Relaxed surfaces of TiNb4Se8 (P63/mmc)

Miller indices refer to the conventional cell with roughly a = 6.9 Å, c = 12.9 Å. A slab's termination, or an adsorbate's site, needn't be the most stable one. Unless it was free, the lattice is the bulk crystal's, which may come from another functional.

A (0001) slab (16 Nb, 32 Se and 4 Ti atoms, net moment 4 μB), relaxed in r2SCAN with the first 27 atoms held:
52
Lattice="6.9734 0 0 0 12.0767 0 0 0 27.7077" pbc="T T F"
Ti 3.487 6.057 6.282
Se 0 8.052 7.65
Se 0 2.009 7.714
Se 3.487 2.015 7.661
Se 1.722 5.026 7.736
Se 5.251 5.026 7.736
Se 3.487 8.086 7.743
Se 1.748 11.064 7.706
Se 5.226 11.064 7.706
Nb 3.487 0.065 9.35
Nb 0 12.064 9.34
Nb 1.797 2.975 9.375
Nb 5.176 2.975 9.375
Nb 3.487 6.04 9.418
Nb 0 6.132 9.393
Nb 1.647 9.033 9.37
Nb 5.326 9.033 9.37
Se 0 2.013 11.006
Se 3.487 8.071 11.048
Se 1.76 11.073 11.005
Se 5.214 11.073 11.005
Se 3.487 2.004 11.06
Se 1.729 5.015 11.054
Se 5.245 5.015 11.054
Se 0 8.064 11.08
Ti 0 0 12.604
Ti 3.487 6.038 12.604
Se 1.768 1.025 14.126
Se 5.206 1.025 14.126
Se 0 4.03 14.107
Se 3.487 4.016 14.129
Se 1.728 7.051 14.132
Se 5.245 7.051 14.132
Se 0 10.028 14.131
Se 3.487 10.065 14.078
Nb 1.698 3.071 15.789
Nb 5.276 3.071 15.789
Nb 0 5.976 15.797
Nb 3.487 6.048 15.798
Nb 1.84 9.083 15.789
Nb 5.134 9.083 15.789
Nb 3.487 11.984 15.781
Nb 0 12.072 15.754
Se 1.763 1.02 17.435
Se 5.21 1.02 17.435
Se 3.487 4.042 17.445
Se 1.744 7.047 17.441
Se 5.23 7.047 17.441
Se 0 10.023 17.426
Se 0 4.036 17.496
Se 3.487 10.059 17.515
Ti 0 12.056 18.885

A (0001) slab with H added as an adsorbate (1 H, 16 Nb, 32 Se and 4 Ti atoms, net moment 3.7 μB), relaxed in r2SCAN with the first 27 atoms held:
53
Lattice="6.9734 0 0 0 12.0767 0 0 0 27.7077" pbc="T T F"
Ti 3.487 6.057 6.282
Se 0 8.052 7.65
Se 0 2.009 7.714
Se 3.487 2.015 7.661
Se 1.722 5.026 7.736
Se 5.251 5.026 7.736
Se 3.487 8.086 7.743
Se 1.748 11.064 7.706
Se 5.226 11.064 7.706
Nb 3.487 0.065 9.35
Nb 0 12.064 9.34
Nb 1.797 2.975 9.375
Nb 5.176 2.975 9.375
Nb 3.487 6.04 9.418
Nb 0 6.132 9.393
Nb 1.647 9.033 9.37
Nb 5.326 9.033 9.37
Se 0 2.013 11.006
Se 3.487 8.071 11.048
Se 1.76 11.073 11.005
Se 5.214 11.073 11.005
Se 3.487 2.004 11.06
Se 1.729 5.015 11.054
Se 5.245 5.015 11.054
Se 0 8.064 11.08
Ti 0 0 12.604
Ti 3.487 6.038 12.604
Se 1.768 1.024 14.127
Se 5.208 1.02 14.131
Se 3.488 4.015 14.126
Se 6.972 4.03 14.102
Se 1.728 7.054 14.128
Se 5.244 7.052 14.126
Se 6.972 10.03 14.132
Se 3.482 10.068 14.077
Nb 1.694 3.072 15.782
Nb 5.281 3.069 15.788
Nb 0 5.98 15.792
Nb 3.486 6.049 15.794
Nb 1.839 9.083 15.79
Nb 5.128 9.084 15.783
Nb 3.487 11.979 15.786
Nb 0.006 12.07 15.758
Se 1.76 1.027 17.45
Se 5.223 1.012 17.445
Se 3.487 4.041 17.436
Se 1.744 7.046 17.436
Se 5.23 7.049 17.433
Se 6.963 10.023 17.441
Se 0 4.04 17.489
Se 3.486 10.054 17.511
Ti 6.962 12.06 18.914
H 6.494 0.208 20.576

A (0001) slab with H added as an adsorbate (1 H, 16 Nb, 32 Se and 4 Ti atoms, net moment 3.8 μB), relaxed in r2SCAN with the first 27 atoms held:
53
Lattice="6.9734 0 0 0 12.0767 0 0 0 27.7077" pbc="T T F"
Ti 0 12.053 6.257
Se 3.487 10.044 7.635
Se 1.764 1.029 7.7
Se 5.21 1.029 7.7
Se 0 4.043 7.68
Se 3.487 4.048 7.737
Se 1.741 7.033 7.741
Se 5.232 7.033 7.741
Se 0 10.017 7.717
Nb 0 0.001 9.374
Nb 1.692 3.067 9.379
Nb 5.281 3.067 9.379
Nb 0 5.969 9.393
Nb 3.487 6.049 9.389
Nb 1.837 9.081 9.367
Nb 5.136 9.081 9.367
Nb 3.487 11.984 9.351
Se 1.76 1.004 11.005
Se 5.214 1.004 11.005
Se 3.487 4.006 11.048
Se 0 10.063 11.006
Se 0 4.013 11.08
Se 1.729 7.061 11.054
Se 5.245 7.061 11.054
Se 3.487 10.073 11.06
Ti 0 0 12.604
Ti 3.487 6.038 12.604
Se 0 2.021 14.119
Se 3.487 2.004 14.096
Se 1.718 5.018 14.135
Se 5.255 5.018 14.135
Se 0 8.046 14.084
Se 3.487 8.088 14.138
Se 1.755 11.058 14.122
Se 5.218 11.058 14.122
Nb 3.487 0.054 15.787
Nb 1.797 2.966 15.78
Nb 5.176 2.966 15.78
Nb 3.487 6.048 15.76
Nb 0 6.134 15.795
Nb 1.647 9.031 15.79
Nb 5.327 9.031 15.79
Nb 0 12.066 15.79
Se 0 1.998 17.429
Se 1.743 11.068 17.433
Se 5.23 11.068 17.433
Se 3.487 1.994 17.484
Se 1.737 5.014 17.452
Se 5.236 5.014 17.452
Se 0 8.061 17.516
Se 3.487 8.091 17.451
Ti 3.487 6.047 18.922
H 3.487 5.822 20.649
